Relaxed crystal structures

Sr3ScAlN4 (Pnna), relaxed in r2SCAN+rVV10:
{"group": "Pnna", "cell": {"a": 5.979, "b": 10.418, "c": 9.662}, "sites": [["Sr", "4c", 0.25, 0, 0.5903], ["Sr", "8e", 0.1142, 0.3504, 0.5904], ["Al", "4c", 0.25, 0, 0.2673], ["Sc", "4d", 0.1607, 0.25, 0.25], ["N", "8e", 0.3798, 0.1383, 0.3701], ["N", "8e", 0.0154, 0.0856, 0.1634]]}

Sr2PaN3 (C2/m), relaxed in r2SCAN+rVV10:
{"group": "C2/m", "cell": {"a": 6.307, "b": 10.907, "c": 6.367, "beta": 109.44}, "sites": [["Pa", "4g", 0, 0.167, 0], ["Sr", "2b", 0, 0.5, 0], ["Sr", "2c", 0, 0, 0.5], ["Sr", "4h", 0, 0.6642, 0.5], ["N", "4i", 0.1983, 0, 0.2087], ["N", "8j", 0.2558, 0.3139, 0.2077]]}

Sr5TaSbN4 (P4/nmm), relaxed in r2SCAN+rVV10:
{"group": "P4/nmm", "origin": 1, "cell": {"a": 8.734, "c": 6.656}, "sites": [["Ta", "2a", 0, 0, 0], ["Sr", "4d", 0.25, 0.25, 0], ["Sr", "4e", 0.25, 0.25, 0.5], ["Sr", "2c", 0, 0.5, 0.197], ["Sb", "2c", 0, 0.5, 0.698], ["N", "8i", 0, 0.1873, 0.1714]]}

Sr2PaN3 (Fddd), relaxed in r2SCAN+rVV10:
{"group": "Fddd", "origin": 2, "cell": {"a": 7.319, "b": 10.338, "c": 21.775}, "sites": [["Pa", "16g", 0.125, 0.125, 0.7087], ["Sr", "16g", 0.125, 0.125, 0.0432], ["Sr", "16g", 0.125, 0.125, 0.8762], ["N", "16e", 0.8283, 0.125, 0.125], ["N", "32h", 0.6453, 0.3522, 0.0321]]}

LiSr3PaN4 (Pnna), relaxed in r2SCAN:
{"group": "Pnna", "cell": {"a": 6.959, "b": 9.718, "c": 10.042}, "sites": [["Sr", "4c", 0.25, 0, 0.6294], ["Sr", "8e", 0.1093, 0.3321, 0.5428], ["Pa", "4c", 0.25, 0, 0.2857], ["Li", "4d", 0.0139, 0.25, 0.25], ["N", "8e", 0.3424, 0.155, 0.4237], ["N", "8e", -0.0126, 0.0662, 0.1767]]}

Sr3MgHfN4 (Pnna), relaxed in r2SCAN+rVV10:
{"group": "Pnna", "cell": {"a": 6.177, "b": 10.496, "c": 9.798}, "sites": [["Sr", "4c", 0.25, 0, 0.6034], ["Sr", "8e", 0.1203, 0.3406, 0.576], ["Hf", "4c", 0.25, 0, 0.2691], ["Mg", "4d", 0.147, 0.25, 0.25], ["N", "8e", 0.3716, 0.1443, 0.3857], ["N", "8e", 0.001, 0.0879, 0.1628]]}

Sr3BSbN2 (Pm-3m), relaxed in r2SCAN+rVV10:
{"group": "Pm-3m", "cell": {"a": 7.799}, "sites": [["Sr", "1a", 0, 0, 0], ["Sr", "8g", 0.2431, 0.2431, 0.2431], ["B", "3d", 0.5, 0, 0], ["Sb", "3c", 0, 0.5, 0.5], ["N", "6e", 0.3263, 0, 0]]}

Sr3BSbN2 (P212121), relaxed in r2SCAN+rVV10:
{"group": "P2_12_12_1", "cell": {"a": 4.323, "b": 10.124, "c": 15.08}, "sites": [["Sr", "4a", 0.097, 0.1934, 0.4014], ["Sr", "4a", 0.1964, 0.456, 0.8432], ["Sr", "4a", 0.226, 0.348, 0.0813], ["B", "4a", 0.1063, -0.0051, 0.0185], ["Sb", "4a", 0.2444, 0.1527, 0.7578], ["N", "4a", 0.089, 0.3981, 0.5052], ["N", "4a", 0.2553, 0.107, 0.0382]]}

Sr3BSbN2 (Pnma), relaxed in r2SCAN+rVV10:
{"group": "Pnma", "cell": {"a": 8.493, "b": 11.161, "c": 7.679}, "sites": [["Sr", "4c", 0.4717, 0.25, 0.1531], ["Sr", "8d", 0.311, 0.064, 0.6632], ["Sb", "4c", 0.1094, 0.25, 0.9425], ["B", "4b", 0, 0, 0.5], ["N", "8d", 0.1116, 0.0632, 0.419]]}
